Relaxed crystal structures

Tl2HgO2 (C2/m), relaxed in r2SCAN+rVV10:
{"group": "C2/m", "cell": {"a": 6.08, "b": 3.631, "c": 10.359, "beta": 114.35}, "sites": [["Tl", "4i", 0.6971, 0, 0.3242], ["Hg", "2a", 0, 0, 0], ["O", "4i", 0.9397, 0, 0.1763]]}

Tl2PbO2 (P-3m1), relaxed in r2SCAN+rVV10:
{"group": "P-3m1", "cell": {"a": 3.582, "c": 9.319}, "sites": [["Tl", "2d", "2/3", "1/3", 0.3241], ["Pb", "1a", 0, 0, 0], ["O", "2d", "1/3", "2/3", 0.1639]]}

HgAu2O2 (P41212), relaxed in r2SCAN+rVV10:
{"group": "P4_12_12", "cell": {"a": 6.216, "c": 8.307}, "sites": [["Au", "8b", 0.2477, 0.0028, 0.1288], ["Hg", "4a", 0.7055, 0.7055, 0], ["O", "8b", 0.3744, 0.254, 0.2591]]}
